Relaxed structures: Cd3Ti on amorphous Al2O3

The learned potential PET-MAD made the oxide and the electrode by melting and quenching. DFT then relaxed the atoms toward forces of 0.1 eV/Å.

A periodic stack of oxide and electrode (Al58Cd44O87Ti15), relaxed in r2SCAN:
204
Lattice="10.5 0 0 0 10.5 0 0 0 28.4445" pbc="T T T"
O 9.072 2.097 0.135
Al 1.739 2.773 0.329
O 0.985 6.354 0.295
O 4.574 9.942 0.293
O 6.62 6.395 0.432
O 9.045 8.028 0.354
O 9.215 5.515 0.545
Al 8.613 9.833 0.462
O 3.507 2.235 0.601
Al 4.88 1.051 0.691
O 0.337 3.63 1.133
Al 5.329 5.44 1.149
O 1.115 1.101 1.219
O 2.158 8.852 1.248
Al 7.693 7.426 1.324
O 3.716 6.062 1.443
O 7.188 9.06 1.531
Al 0.157 5.338 1.692
Al 9.445 2.04 1.901
O 8.836 0.324 1.968
O 6.063 1.101 2.017
O 8.111 3.132 2.487
O 6.013 4.692 2.548
Al 7.145 10.265 2.787
Al 1.121 0.747 2.934
O 1.346 5.957 2.887
O 7.629 6.713 2.947
Al 2.296 9.062 2.912
Al 3.044 6.181 3.049
Al 7.893 4.847 3.111
Al 6.698 2.281 3.179
O 9.644 5.19 3.3
O 0.084 2.064 3.402
O 2.787 0.234 3.452
O 0.614 9.582 3.458
O 3.072 7.782 3.832
O 3.566 4.847 4.019
O 7.468 0.957 4.138
O 6.288 9.109 4.096
O 5.348 2.755 4.167
Al 5.373 4.57 4.278
Al 6.831 7.418 4.347
Al 0.379 5.827 4.402
O 7.27 4.383 4.72
O 5.537 6.316 4.849
Al 0.393 2.712 5.062
Al 0.347 9.12 5.149
O 0.689 7.366 5.24
Al 2.818 0.496 5.253
O 1.082 4.408 5.272
O 1.796 1.826 5.503
Al 2.742 7.87 5.641
Al 2.872 4.575 5.67
Al 5.573 9.699 5.673
O 4.519 0.653 5.756
Al 8.126 0.968 5.787
O 9.305 2.416 5.79
O 7.859 7.509 5.776
O 2 9.492 5.807
Al 5.219 2.32 5.882
O 9.469 9.941 5.881
Al 8.036 3.659 6.159
O 4.322 3.775 6.249
O 4.476 8.401 6.19
O 3.138 6.255 6.316
O 6.903 2.282 6.46
Al 4.906 6.667 6.512
O 7.05 10.117 6.567
Al 8.325 8.916 6.786
O 8.618 4.951 7.087
Al 7.779 6.415 7.311
O 6.095 6.34 7.66
O 8.607 7.816 8.125
Cd 7.374 1.918 9.288
Cd 2.322 4.324 9.345
Cd 1.779 1.508 9.46
Cd 4.637 2.756 9.618
Cd 9.996 3.515 9.87
Ti 9.073 8.044 10.027
Cd 9.549 0.399 10.166
Cd 7.338 4.664 10.191
Cd 1.267 9.241 10.214
Cd 0.836 6.389 10.315
Cd 3.935 10.395 10.394
Cd 6.778 9.711 10.55
Cd 4.516 5.199 11.099
Cd 3.436 7.887 11.611
Cd 7.065 7.183 11.846
Cd 5.877 1.552 11.927
Ti 9.402 5.368 12.206
Cd 1.292 2.907 12.266
Cd 8.745 2.447 12.512
Ti 10.167 7.894 12.546
Cd 2.015 5.62 12.893
Cd 0.487 0.213 12.965
Ti 8.198 9.99 13.028
Ti 6.734 4.48 13.075
Cd 3.35 0.904 13.27
Ti 5.448 9.2 13.301
Ti 4.212 3.699 13.602
Ti 4.862 6.394 13.704
Cd 2.368 8.56 14.241
Ti 7.776 7.035 14.495
Ti 6.29 1.873 14.564
Cd 0.126 6.369 14.917
Ti 9.124 1.322 15.131
Cd 1.013 3.392 15.128
Ti 9.886 9.082 15.086
Cd 8.676 4.242 15.197
Ti 5.859 4.57 15.689
Cd 7.123 9.765 15.677
Cd 3.011 5.471 15.78
Cd 4.247 10.2 15.853
Cd 1.386 0.568 15.994
Cd 3.782 2.498 16.107
Cd 5.445 7.499 16.191
Ti 8.565 7.114 17.035
Cd 1.48 8.1 17.075
Cd 7.325 2.227 17.176
Cd 0.586 5.33 17.568
Cd 9.234 10.206 17.648
Cd 10.238 2.49 17.695
Cd 5.007 3.544 18.57
Cd 6.185 6.149 18.618
Cd 2.671 1.859 18.731
Cd 3.287 6.541 18.784
Cd 6.912 8.88 18.796
Cd 8.581 4.626 18.903
Ti 9.889 7.641 19.024
Cd 5.19 0.566 19.276
Cd 1.103 9.997 19.317
Cd 0.445 2.038 20.541
O 2.505 5.74 20.973
O 10.049 7.157 21.007
O 6.027 1.357 21.285
O 5.305 4.104 21.431
O 8.294 4.117 21.392
Al 1.055 6.418 21.711
O 7.116 6.673 21.742
Al 6.869 4.952 21.826
Al 3.861 5.093 21.882
Al 8.673 7.582 22.071
O 7.693 9.056 22.069
Al 6.839 0.077 22.165
Al 9.739 3.634 22.267
Al 5.993 2.611 22.541
O 0.429 4.983 22.629
Al 6.003 7.871 22.61
O 4.462 6.687 22.692
O 5.371 9.584 22.852
O 1.619 7.476 23.047
O 7.398 1.354 23.294
O 3.141 4.151 23.29
O 6.483 4.333 23.534
O 9.307 7.28 23.729
O 4.865 1.908 23.794
O 9.455 3.246 23.945
Al 4.573 0.063 24.046
Al 1.49 4.556 23.98
Al 3.133 6.923 23.989
O 6.652 7.331 24.163
Al 3.231 2.559 24.398
O 2.918 0.573 24.486
Al 8.442 2.007 24.526
Al 6.064 5.692 24.588
Al 0.407 7.33 24.582
O 1.551 2.994 24.777
O 1.702 6.043 24.94
O 3.466 8.46 24.983
O 0.612 9.108 25.123
O 4.445 6.073 25.215
Al 8.182 7.323 25.2
O 9.742 1.12 25.443
Al 2.246 9.717 25.399
O 5.503 0.115 25.569
O 8.169 9.12 25.642
Al 5.565 1.87 25.826
O 7.281 2.222 25.851
Al 0.295 2.568 25.93
O 7.259 5.822 25.945
O 4.106 2.872 25.953
Al 9.718 9.916 25.955
O 9.793 7.052 26.182
Al 4.462 7.511 26.208
Al 6.667 9.636 26.516
O 10.136 3.953 26.689
O 5.894 8.157 26.803
O 2.286 9.878 27.163
O 1.257 1.861 27.285
Al 6.792 5.259 27.506
O 3.361 7.353 27.576
O 7.469 0.148 27.735
O 5.62 1.993 27.746
Al 7.495 2.017 27.679
Al 4.109 3.307 27.682
O 10.06 10.027 27.703
O 7.584 3.817 27.934
Al 9.984 6.812 27.913
O 2.571 4.243 28.005
O 5.121 4.726 27.974
Al 1.063 0.294 28.085
Al 9.363 3.851 28.204
Al 2.638 5.955 28.38
Al 3.247 8.967 28.379

A periodic stack of oxide and electrode (Al58Cd44O87Ti15), relaxed in r2SCAN:
204
Lattice="10.5 0 0 0 10.5 0 0 0 28.0379" pbc="T T T"
O 6.854 2.412 0.248
O 2.097 1.649 0.287
O 6.503 7.451 0.509
Al 1.858 7.854 0.715
O 1.892 9.695 0.675
Al 7.994 1.141 0.778
Al 0.021 9.855 0.911
O 3.791 7.947 0.987
O 0.026 3.054 1.224
O 4.832 3.526 1.152
Al 6.658 4.068 1.182
Al 1.133 4.54 1.269
O 1.98 6.228 1.473
O 0.208 8.158 1.614
Al 2.112 0.675 1.721
O 10.07 5.285 1.919
Al 6.848 7.132 2.258
O 0.525 0.367 2.437
O 8.354 0.644 2.37
O 6.347 5.46 2.363
O 7.708 3.495 2.471
Al 9.436 3.708 2.462
Al 3.852 3.198 2.597
Al 10.126 6.873 2.645
O 2.337 4.116 2.684
Al 4.15 8.137 2.697
O 3.348 1.439 2.832
O 8.424 7.291 3.045
Al 2.364 5.832 3.137
O 5.857 8.39 3.069
Al 9.669 0.963 3.452
O 3.815 6.656 3.628
O 3.321 9.367 3.668
O 9.878 2.718 3.868
O 0.905 6.471 3.87
Al 6.919 4.435 3.95
O 4.76 3.542 4.064
Al 3.909 0.483 4.215
O 8.66 5.085 4.424
O 5.647 0.375 4.652
Al 6.071 9.133 4.739
Al 8.111 6.783 4.84
O 6.438 6.04 4.89
O 9.469 0.125 4.988
O 7.335 3.133 5.183
Al 4.765 6.477 5.215
Al 9.318 3.67 5.322
O 7.548 8.524 5.35
Al 3.037 8.861 5.52
O 9.638 7.383 5.626
O 4.739 8.245 5.608
Al 3.966 3.654 5.701
Al 0.686 6.533 5.652
O 3.116 0.146 5.818
Al 6.402 1.752 5.782
Al 9.172 9.069 5.869
O 0.303 4.822 6.041
O 1.89 7.74 6.019
O 3.89 5.304 6.067
O 2.405 2.88 6.254
O 4.807 2.234 6.46
O 9.955 2.52 6.586
Al 9.219 0.92 6.704
O 7.478 0.957 6.856
Al 3.236 1.486 7.024
Al 0.921 3.538 7.156
O 9.704 9.843 7.327
O 2.704 1.258 8.644
Cd 8.677 6.524 9.084
Cd 6.521 4.306 9.175
Cd 0.117 8.813 9.222
Cd 7.237 1.408 9.302
Cd 0.958 5.516 9.343
Cd 9.252 3.523 9.58
Cd 3.717 5.014 9.773
Cd 5.894 7.034 9.791
Cd 2.703 7.808 9.798
Ti 1.592 2.77 10.043
Ti 2.445 0.249 10.224
Cd 7.841 9.159 10.393
Cd 10.007 0.884 10.468
Cd 4.765 2.421 10.531
Cd 4.552 8.911 11.662
Cd 9.785 7.237 11.904
Cd 10.436 4.234 12.064
Cd 7.692 4.872 12.055
Cd 6.485 0.602 12.192
Cd 4.947 5.918 12.315
Ti 2.881 3.622 12.45
Cd 1.458 9.255 12.547
Ti 3.611 0.944 12.66
Cd 2.054 6.466 12.701
Cd 9.158 10.217 12.871
Ti 0.936 1.658 13.042
Cd 7.108 8.072 13.135
Ti 5.427 3.146 13.526
Cd 8.403 3.505 14.715
Cd 0.992 4.316 14.728
Ti 3.856 5.066 14.802
Ti 6.486 5.736 14.787
Cd 9.354 6.318 14.832
Cd 4.654 8.095 14.806
Ti 3.141 2.393 14.91
Cd 5.337 0.517 15.076
Cd 2.472 10.145 15.154
Cd 8.132 0.766 15.294
Cd 10.213 9.154 15.289
Cd 1.947 7.202 15.641
Cd 0.415 1.724 16.139
Ti 5.728 3.477 16.244
Ti 7.33 8.117 16.341
Ti 5.14 6.293 17.032
Ti 7.715 5.444 17.267
Cd 3.027 4.063 17.369
Ti 9.92 7.267 17.501
Cd 3.675 1.165 17.648
Cd 0.143 4.451 17.617
Cd 6.475 0.249 17.759
Cd 8.251 2.57 17.921
Cd 9.219 10.016 17.949
Cd 1.569 9.569 18.013
Cd 4.527 8.765 18.386
Cd 2.43 6.656 18.537
Ti 7.521 7.588 19.082
Cd 5.802 4.706 19.292
Cd 8.828 5.244 19.939
Cd 0.032 7.693 20.108
Al 3.11 0.512 20.692
O 4.408 1.818 20.848
O 7.434 8.628 20.883
O 1.897 9.809 21.032
O 7.325 1.011 21.058
O 9.791 3.509 21.325
O 4.578 4.421 21.312
O 9.744 0.758 21.418
O 2.028 2.023 21.383
Al 8.67 2.164 21.547
Al 8.353 9.999 21.518
O 4.562 9.988 21.585
Al 5.663 0.914 21.659
Al 3.506 3.084 21.74
Al 7.299 7.035 21.807
Al 0.54 10.217 21.953
Al 0.851 3.176 22.054
O 5.391 7.154 22.067
O 9.883 8.855 22.166
O 2.106 4.392 22.386
O 7.02 5.204 22.543
Al 5.279 5.444 22.478
Al 4.515 8.589 22.622
O 5.88 1.412 23.318
O 8.178 2.554 23.258
O 8.034 10.135 23.281
O 7.826 7.474 23.479
O 3.758 2.892 23.606
Al 7.955 4.271 23.678
O 3.05 8.571 23.72
O 0.873 10.476 23.712
O 0.489 2.755 23.815
Al 9.075 8.709 23.819
Al 2.991 4.443 23.903
O 4.52 5.37 24.126
O 5.426 8.917 24.143
Al 7.508 1.083 24.19
O 9.376 4.915 24.516
Al 1.545 9.042 24.508
Al 0.221 1.265 24.724
Al 4.871 1.954 24.699
Al 6.771 8.022 24.799
O 0.063 8.117 24.783
Al 0.294 4.048 25.004
O 7.068 4.33 25.241
O 1.865 4.906 25.189
Al 3.987 9.389 25.153
O 3.811 0.672 25.288
O 9.099 0.843 25.284
O 6.382 1.099 25.636
O 8.103 8.875 25.574
Al 5.413 5.049 25.701
O 6.326 6.738 25.984
O 2.351 9.44 26.031
O 1.2 1.516 26.139
O 4.809 3.337 26.149
Al 8.556 4.6 26.284
O 9.951 3.493 26.508
Al 10.347 7.595 26.481
O 4.998 8.977 26.648
Al 8.798 10.202 26.654
Al 2.673 0.648 26.817
Al 2.374 5.532 26.831
O 9.094 6.376 26.756
Al 5.836 0.036 26.941
O 4.116 6.006 26.894
O 1.427 7.047 27.131
Al 7.473 6.634 27.351
O 9.974 9.055 27.374
Al 4.863 7.508 27.644
O 4.494 0.905 27.725
Al 0.515 2.396 27.652
Al 5.128 2.541 27.725
O 1.724 4.201 27.713
O 7.369 4.915 27.774
O 7.362 10.313 27.778
O 9.664 0.887 28.021

A periodic stack of oxide and electrode (Al58Cd44O87Ti15), relaxed in r2SCAN:
204
Lattice="10.5 0 0 0 10.5 0 0 0 28.6217" pbc="T T T"
O 8.306 8.54 0.023
O 6.069 0.221 0.23
O 0.592 0.817 0.251
O 8.243 1.986 0.406
O 5.714 7.572 0.369
Al 6.446 6.023 0.627
Al 6.626 9.031 0.612
Al 9.407 7.329 0.741
Al 9.772 1.547 1.145
Al 3.374 6.14 1.205
Al 2.074 1.516 1.271
O 4.933 5.141 1.282
Al 1.939 8.866 1.428
O 7.977 6.497 1.585
Al 7.071 1.028 1.686
O 0.434 7.812 1.677
O 5.963 2.36 1.958
O 3.06 2.865 1.966
O 3.208 7.756 2.131
Al 4.74 3.521 2.22
O 6.914 9.71 2.247
O 2.26 10.458 2.21
O 0.551 2.174 2.33
O 2.142 5.339 2.268
O 8.817 0.957 2.536
Al 1.025 6.554 2.92
O 9.991 5.797 3.279
Al 8.246 6.137 3.252
Al 2.372 3.709 3.411
Al 10.056 1.414 3.696
O 4.135 4.217 3.771
O 7.879 4.537 3.917
Al 6.91 9.146 3.919
Al 2.264 0.337 3.958
Al 3.599 7.92 3.968
O 1.697 7.497 4.243
O 8.037 7.642 4.16
O 5.457 8.125 4.17
O 2.671 1.991 4.42
O 0.55 0.136 4.476
Al 9.856 4.491 4.508
O 1.209 4.431 4.634
O 3.329 9.613 4.624
O 9.77 2.719 4.787
O 7.168 0.021 4.943
O 3.883 6.637 5.272
Al 4.365 4.929 5.353
O 5.457 2.355 5.614
Al 7.429 4.38 5.665
Al 5.509 7.324 5.815
Al 3.762 2.206 5.863
O 5.995 5.426 5.873
O 8.934 5.506 5.883
Al 8.579 7.289 5.859
Al 1.218 7.522 5.96
O 10.039 8.233 6.008
Al 6.784 1.311 6.077
Al 0.17 9.929 6.138
O 3.288 3.901 6.344
Al 1.574 4.442 6.433
Al 3.405 9.685 6.44
O 7.874 2.812 6.457
Al 9.644 2.375 6.603
O 7.088 7.849 6.609
O 1.736 9.108 6.635
O 9.81 0.686 6.872
O 3.447 0.843 6.903
O 1.443 6.115 6.896
O 4.774 8.669 6.894
O 0.404 3.418 7.172
O 6.667 0.355 7.614
Al 6.337 9.074 7.755
Cd 4.114 0.656 9.136
Cd 6.115 5.432 9.111
Cd 1.102 6.63 9.168
Ti 7.046 0.531 9.579
Cd 0.506 3.756 9.739
Cd 8.876 5.886 9.875
Cd 9.964 0.987 10.033
Cd 7.964 3.177 10.154
Cd 6.98 8.148 10.201
Cd 9.927 8.678 10.348
Cd 3.863 4.487 10.548
Cd 2.261 9.428 10.709
Cd 2.456 1.927 10.994
Cd 4.371 7.215 11.361
Ti 5.024 10.127 11.528
Ti 5.449 2.206 11.657
Ti 6.433 5.174 11.919
Cd 1.675 6.528 11.892
Cd 8.099 10.235 12.145
Cd 8.824 7.151 12.527
Cd 10.022 4.671 12.661
Cd 0.471 1.916 13.044
Ti 2.688 4.04 13.024
Cd 8.021 2.653 13.08
Cd 6.336 8.128 13.328
Cd 0.346 9.146 13.267
Ti 3.534 1.297 13.541
Cd 3.207 8.774 13.575
Ti 5.279 3.561 13.946
Ti 6.052 0.581 14.029
Ti 4.461 6.032 14.326
Ti 7.475 5.356 14.492
Ti 1.423 6.459 14.709
Cd 9.19 0.427 14.946
Cd 10.284 4.059 15.428
Cd 9.217 7.628 15.369
Cd 1.563 1.472 15.672
Ti 2.843 4.274 15.711
Cd 7.556 2.771 15.964
Ti 1.357 8.975 16.001
Cd 4.266 9.636 16.044
Cd 6.352 7.587 16.216
Cd 4.63 1.998 16.265
Ti 5.54 4.844 16.536
Ti 3.312 6.863 16.71
Cd 6.872 0.042 16.806
Cd 8.255 5.325 17.383
Cd 0.564 6.426 17.38
Cd 9.319 9.393 17.611
Cd 0.875 3.43 18.081
Cd 0.946 0.626 18.358
Cd 3.653 3.899 18.443
Cd 2.751 9.005 18.532
Cd 8.843 1.638 18.798
Cd 6.395 2.952 18.854
Cd 3.895 1.081 19.071
Cd 5.829 6.01 19.211
Cd 2.7 6.295 19.545
Cd 10.137 5.331 19.86
Al 7.803 2.388 21.374
O 9.789 9.485 21.537
O 2.177 9.578 21.501
O 6.547 6.273 21.558
O 9.248 6.373 21.625
O 6.785 0.541 21.736
O 9.059 3.776 21.736
O 2.799 6.546 21.825
O 4.88 8.766 21.945
O 4.363 1.479 22.025
O 1.068 1.729 21.956
Al 0.758 10.394 22.022
O 6.634 3.614 22.075
Al 7.868 5.166 22.085
Al 3.091 8.262 22.128
Al 8.308 10.318 22.158
Al 9.416 7.924 22.346
O 8.988 1.423 22.434
Al 2.726 2.048 22.429
O 3.4 3.704 22.449
Al 5.252 10.485 22.378
Al 6.237 7.708 22.456
Al 5.095 3.072 22.648
Al 10.244 2.803 22.709
O 7.768 8.652 22.71
Al 2.514 5.193 22.958
O 0.764 4.685 23.107
O 10.446 7.523 23.789
O 0.55 10.128 23.771
O 8.247 5.589 23.851
O 2.829 8.239 23.889
Al 10.104 5.759 23.971
O 2.68 1.43 24.097
O 5.075 10.341 24.142
O 5.762 7.271 24.153
O 5.381 2.588 24.336
O 0.039 2.469 24.459
O 3.329 5.564 24.46
Al 3.983 7.118 24.697
Al 1.216 8.608 24.716
Al 1.141 0.92 24.852
Al 4.233 1.304 24.952
Al 7.016 6.255 24.997
O 10.312 5.236 25.705
Al 5.363 9.475 25.71
Al 5.318 3.552 25.848
O 6.105 5.035 25.756
O 1.801 9.95 25.858
Al 0.035 3.342 26.035
O 3.727 2.85 26.104
O 1.521 7.339 26.123
O 4.232 8.108 26.194
O 8.148 6.888 26.252
O 6.952 9.309 26.256
O 4.596 0.392 26.464
O 1.013 1.704 26.529
Al 8.413 8.649 26.822
O 9.918 9.486 26.757
O 8.961 3.558 26.869
Al 8.849 5.415 27.041
Al 1.115 5.876 27.104
Al 2.412 2.647 27.169
O 1.382 4.079 27.204
Al 2.767 8.008 27.199
O 6.012 2.65 27.32
Al 0.85 10.297 27.349
Al 4.978 1.26 27.926
Al 7.587 3.179 27.925
O 10.077 6.208 28.13
O 7.433 4.94 28.237
O 2.638 6.48 28.226
O 2.058 9.181 28.332
O 3.208 1.646 28.425

A periodic stack of oxide and electrode (Al58Cd44O87Ti15), relaxed in r2SCAN:
204
Lattice="10.5 0 0 0 10.5 0 0 0 27.8837" pbc="T T T"
O 8.718 5.388 0.015
O 8.024 10.334 0.016
O 7.785 2.423 0.429
Al 4.676 4.656 0.478
O 5.081 2.897 0.722
Al 7.408 6.59 0.696
O 5.636 6.044 0.821
O 2.933 4.791 0.904
O 4.25 0.269 1.079
O 3.486 8.041 1.059
O 0.472 5.927 1.33
Al 1.872 7.179 1.293
Al 2.625 9.728 1.272
Al 0.376 1.668 1.4
Al 8.206 0.149 1.722
Al 6.648 2.657 1.688
O 6.715 8.085 1.728
O 1.807 0.692 1.946
O 1.223 3.058 1.931
Al 5.04 7.535 1.935
O 1.233 8.7 2.054
O 8.209 6.258 2.284
O 6.678 0.922 2.405
O 9.475 1.314 2.438
Al 1.86 4.649 2.45
O 9.011 9.266 2.469
Al 5.054 0.25 2.669
Al 9.842 5.87 2.754
O 6.506 3.893 2.855
O 2.411 6.373 2.872
Al 7.971 7.936 2.968
Al 2.37 2.003 3.115
O 4.854 9.058 3.097
O 3.006 3.67 3.517
O 5.031 6.442 3.535
Al 0.128 8.836 3.514
O 3.977 1.231 3.703
O 0.35 4.774 3.673
O 9.672 7.321 3.866
Al 9.88 1.237 4.148
Al 6.306 5.125 4.055
Al 3.355 6.68 4.32
O 1.105 1.614 4.369
O 7.267 8.131 4.622
Al 5.572 8.669 4.683
O 9.944 10.072 4.708
O 1.392 8.285 4.901
O 7.697 5.575 5.016
Al 3.608 3.997 5.146
O 5.732 10.376 5.229
O 8.636 1.782 5.329
O 5.282 4.456 5.418
Al 0.781 4.791 5.38
O 2.544 5.416 5.414
Al 8.674 6.936 5.425
O 4.04 8.001 5.395
Al 4.333 1.156 5.522
Al 7.06 0.921 5.875
O 3.179 2.555 6.019
Al 2.669 8.951 6
O 2.896 0.168 6.088
Al 1.602 1.647 6.109
O 10.309 6.024 6.118
O 5.806 2.071 6.245
O 0.491 3.259 6.228
Al 0.568 7.557 6.406
O 9.438 8.255 6.541
Al 9.496 10.018 6.457
Al 9.402 2.657 6.849
Al 6.191 3.727 6.881
O 0.207 0.772 7.046
O 7.911 0.015 7.102
O 7.957 3.641 7.255
O 1.836 8.227 7.378
Cd 4.844 5.084 8.778
Ti 7.705 0.49 9.107
Ti 10.316 1.2 9.09
Ti 8.39 3.258 9.213
Cd 5.517 7.889 9.184
Cd 1.997 9.411 9.236
Cd 2.932 2.575 9.309
Cd 4.678 0.147 9.541
Cd 8.447 8.097 9.47
Cd 2.184 5.383 9.696
Ti 5.914 2.697 10.169
Cd 10.023 5.902 10.357
Cd 7.133 5.575 10.654
Cd 0.454 3.173 10.948
Cd 10.067 9.853 11.211
Ti 2.249 0.677 11.305
Ti 8.254 1.723 11.556
Cd 1.66 7.654 11.553
Cd 4.222 6.027 11.66
Cd 7.082 9.517 11.668
Cd 4.168 9.034 12.057
Ti 5.303 1.287 12.205
Cd 3.245 3.303 12.345
Cd 8.93 4.337 12.677
Ti 6.121 3.846 12.812
Cd 9.292 7.307 12.896
Cd 6.35 7.095 13.202
Cd 1.283 5.287 13.253
Cd 0.201 1.637 13.377
Cd 0.991 9.31 13.928
Cd 3.089 0.834 14.071
Cd 8.647 9.861 14.23
Ti 5.852 10.363 14.285
Ti 7.754 2.154 14.468
Cd 4.367 5.382 14.709
Cd 3.479 8.107 14.91
Ti 7.175 4.903 15.116
Cd 2.334 3.466 15.401
Cd 9.951 4.117 15.412
Ti 5.41 2.63 15.503
Cd 0.449 6.891 15.686
Cd 6.614 7.902 15.929
Cd 10.058 1.1 16.279
Ti 7.091 0.439 16.617
Cd 4.276 10.32 16.605
Cd 9.207 8.764 17.149
Ti 7.847 3.043 17.197
Cd 1.582 9.241 17.326
Cd 5.532 4.966 17.544
Cd 8.528 5.908 17.554
Cd 2.33 1.657 17.652
Cd 0.059 3.342 18.277
Cd 2.796 4.544 18.424
Cd 5.276 1.973 18.529
Cd 3.818 7.3 18.722
Cd 6.299 8.971 18.677
Cd 8.738 0.642 18.888
Ti 3.615 10.157 19.462
Al 8.656 4.342 20.199
O 9.152 6.024 20.177
O 10.043 0.435 20.817
O 2.408 0.131 20.899
Cd 5.944 0.056 20.994
O 7.237 4.364 21.318
O 9.796 3.274 21.372
O 0.872 8.064 21.355
Al 0.794 9.847 21.363
Al 3.41 1.599 21.538
Al 9.756 7.036 21.468
Al 9.193 1.626 21.753
O 4.678 2.929 21.795
O 7.46 1.778 21.891
O 2.208 3.073 22.03
O 8.827 8.419 22.02
O 0.672 5.742 22.134
Al 0.673 3.952 22.217
Al 6.366 3.11 22.388
Al 7.177 5.65 22.526
Al 1.902 7.036 22.5
O 6.238 7.176 22.481
O 3.372 5.766 22.593
Al 3.602 4.018 22.696
O 3.35 8.223 22.678
O 8.809 6.034 23.019
O 6.689 10.018 23.047
Al 4.588 7 23.135
Al 7.457 8.459 23.071
O 1.177 10.128 23.114
O 3.678 0.82 23.286
O 6.016 4.642 23.442
Al 2.888 9.74 23.449
O 9.289 1.056 23.465
Al 7.478 0.857 23.861
O 6.21 2.107 24.035
O 0.317 4.1 23.956
Al 10.266 5.856 24.023
O 1.058 7.173 24.215
Al 0.126 0.336 24.33
O 3.924 3.494 24.378
Al 4.553 1.808 24.514
O 4.862 6.617 24.845
O 7.454 8.2 24.814
Al 5.11 4.804 25.108
O 2.925 9.08 25.104
O 0.881 1.698 25.232
Al 0.104 3.287 25.488
O 7.848 0.44 25.599
O 9.621 5.734 25.662
Al 1.344 8.237 25.685
O 0.394 9.77 25.718
Al 6.341 7.211 25.811
O 8.91 3.068 25.986
O 6.656 5.285 25.963
O 4.473 0.953 26.112
Al 8.275 4.73 26.334
O 5.538 8.905 26.407
Al 3.999 9.687 26.376
Al 7.388 9.35 26.497
Al 1.269 0.735 26.727
O 4.132 4.476 26.655
O 0.896 4.305 26.763
Al 8.494 1.464 27.038
O 1.17 7.227 27.178
O 7.51 7.621 27.155
Al 2.503 3.932 27.276
O 2.516 2.164 27.37
Al 10.454 5.834 27.362
O 2.451 10.009 27.367
O 10.345 1.277 27.662
Al 4.145 1.605 27.794
